Relaxed structures: P63mc PbI2(0001) [4H polytype] on R-3 Te4O9(0001)

4 cells of PbI2(0001) on 1 of Te4O9(0001), with [2-1-10] along [11-20]; the film is strained by +1.7% and +1.7% in the plane and −1.9% along its normal. The learned potential PET-MAD placed the film on the substrate, for up to three pairs of terminations. DFT then relaxed up to 6 Å on each side of the interface, with the rest of the substrate held and the rest of the film rigid, and the same atoms of each slab alone.

The interface (32 I, 72 O, 16 Pb and 32 Te atoms), relaxed in r2SCAN+rVV10:
152
Lattice="9.2981 0 0 -4.649 8.0524 0 0 0 60.48" pbc="T T F"
O 1.53 0.21 7.901
O 8.354 1.224 7.906
O 4.066 6.623 7.904
Te 3.478 0.423 8.178
Te 7.194 2.804 8.182
Te 3.279 4.831 8.179
O -0.548 3.93 8.31
O 1.523 5.611 8.306
O -0.976 6.564 8.308
O 5.541 0.715 8.694
O 2.498 2.897 8.69
O 5.911 4.444 8.694
Te 0.001 0.003 9.024
Te 0.001 5.372 9.515
O 3.242 0.77 10.038
O 7.009 2.426 10.042
O 3.695 4.864 10.039
O 0.484 1.473 10.228
O -3.614 6.903 10.226
O 3.138 7.741 10.232
Te 6.106 0.572 10.511
Te 2.091 2.484 10.508
Te 5.755 5.006 10.511
O 0.901 4.12 10.646
O -1.53 5.22 10.649
O 0.635 6.774 10.65
O 4.01 1.288 12.795
O 6.178 2.829 12.795
O 3.759 3.936 12.795
Te -1.124 3.078 12.961
Te 2.545 5.54 12.961
Te -1.421 7.487 12.961
O 1.516 0.257 13.167
O 8.317 1.185 13.167
O 4.113 6.611 13.167
O 0.93 3.285 13.465
O -2.269 5.605 13.465
O 1.339 7.215 13.465
Te 4.649 2.684 13.911
Te 0 0 14.348
O -1.339 3.522 14.795
O 2.269 5.132 14.795
O -0.93 7.451 14.795
O 5.63 1.499 15.093
O 3.132 2.427 15.093
O 5.185 4.126 15.093
Te 1.421 3.25 15.298
Te -2.545 5.197 15.298
Te 1.124 7.658 15.298
O 0.639 1.396 15.465
O -3.759 6.801 15.465
O 3.12 7.908 15.465
O -0.639 3.972 17.607
O 1.529 5.513 17.607
O -0.89 6.62 17.607
Te 2.545 0.172 17.774
Te 7.877 2.118 17.774
Te 3.525 5.762 17.774
O 4.113 1.242 17.979
O 6.165 2.941 17.979
O 3.668 3.869 17.979
O 7.029 0.236 18.277
O 1.339 1.847 18.277
O 5.579 5.969 18.277
Te 0 5.368 18.724
Te 4.649 2.684 19.161
O -0.93 2.083 19.607
O 3.31 6.206 19.607
O -2.38 7.816 19.607
O 0.981 4.183 19.905
O -1.517 5.111 19.905
O 0.536 6.81 19.905
Te 1.124 2.29 20.111
Te -3.228 5.934 20.111
Te 2.104 7.881 20.111
O 5.539 1.433 20.277
O 3.12 2.539 20.277
O 5.288 4.08 20.277
O 1.532 0.142 22.436
O 8.41 1.253 22.436
O 4.009 6.653 22.436
Te 3.537 0.372 22.572
Te 7.208 2.874 22.572
Te 3.206 4.801 22.572
O -0.501 3.908 22.828
O 1.517 5.66 22.828
O -1.01 6.531 22.829
O 5.592 0.528 23.053
O 2.315 2.943 23.052
O 6.045 4.575 23.053
Te -4.648 8.051 23.557
Te 0.002 5.366 24.022
O 3.365 0.912 24.39
O 6.825 2.455 24.39
O 3.761 4.68 24.389
O 0.558 1.428 24.755
O -3.688 6.854 24.755
O 3.133 7.818 24.755
Te 6.036 0.54 24.897
Te 2.102 2.552 24.896
Te 5.813 4.955 24.897
O 0.94 4.146 25.132
O -1.523 5.165 25.133
O 0.59 6.788 25.132
I -0.064 2.648 28.097
I 4.657 2.698 28.114
I 2.414 6.695 28.096
I -2.325 6.817 28.09
Pb 0.007 5.388 29.837
Pb 6.984 1.312 29.96
Pb 2.288 1.38 29.957
Pb 4.698 5.413 29.955
I -2.266 4.032 31.742
I 2.319 4.099 31.739
I -0.035 8.033 31.742
I 0.006 0.016 31.797
I 0.012 2.7 35.026
I 4.661 2.7 35.026
I -2.313 6.726 35.026
I 2.336 6.726 35.026
Pb 0.011 0.015 36.864
Pb 4.66 0.015 36.864
Pb -2.314 4.041 36.864
Pb 2.336 4.041 36.864
I 2.336 1.357 38.699
I 6.985 1.357 38.699
I 0.011 5.383 38.699
I 4.66 5.383 38.699
I 0.017 2.699 41.956
I 4.666 2.699 41.956
I -2.308 6.725 41.956
I 2.341 6.725 41.956
Pb 2.341 1.357 43.794
Pb 6.99 1.357 43.794
Pb 0.016 5.383 43.794
Pb 4.665 5.383 43.794
I 0.017 0.015 45.627
I 4.666 0.015 45.627
I -2.308 4.041 45.627
I 2.341 4.041 45.627
I 0.019 2.696 48.893
I 4.668 2.696 48.893
I -2.305 6.722 48.893
I 2.344 6.722 48.893
Pb 0.021 0.009 50.725
Pb 4.67 0.009 50.725
Pb -2.303 4.036 50.725
Pb 2.346 4.036 50.725
I 2.344 1.352 52.566
I 6.993 1.352 52.566
I 0.019 5.378 52.566
I 4.668 5.378 52.566

The strained slab of P63mc PbI2(0001) [4H polytype] alone (32 I and 16 Pb atoms), relaxed in r2SCAN+rVV10:
48
Lattice="9.2981 0 0 -4.649 8.0524 0 0 0 38.4" pbc="T T F"
I 0.014 2.705 6.947
I 4.662 2.705 6.947
I -2.311 6.731 6.948
I 2.338 6.732 6.947
Pb 2.34 1.363 8.788
Pb 6.989 1.363 8.788
Pb 0.016 5.389 8.789
Pb 4.665 5.389 8.788
I 0.013 0.023 10.621
I 4.662 0.023 10.621
I -2.312 4.049 10.622
I 2.339 4.048 10.622
I 0.015 2.706 13.914
I 4.664 2.706 13.914
I -2.31 6.732 13.914
I 2.339 6.732 13.914
Pb 0.014 0.021 15.752
Pb 4.663 0.021 15.752
Pb -2.31 4.048 15.752
Pb 2.339 4.048 15.752
I 2.339 1.364 17.587
I 6.988 1.364 17.587
I 0.015 5.39 17.587
I 4.664 5.39 17.587
I 0.02 2.706 20.844
I 4.669 2.706 20.844
I -2.305 6.732 20.844
I 2.344 6.732 20.844
Pb 2.344 1.363 22.681
Pb 6.993 1.363 22.681
Pb 0.019 5.389 22.681
Pb 4.668 5.389 22.681
I 0.02 0.021 24.515
I 4.669 0.021 24.515
I -2.304 4.048 24.515
I 2.345 4.048 24.515
I 0.023 2.702 27.781
I 4.672 2.702 27.781
I -2.302 6.728 27.781
I 2.347 6.728 27.781
Pb 0.025 0.016 29.613
Pb 4.674 0.016 29.613
Pb -2.3 4.042 29.613
Pb 2.349 4.042 29.613
I 2.347 1.358 31.453
I 6.996 1.358 31.453
I 0.022 5.385 31.453
I 4.671 5.385 31.453
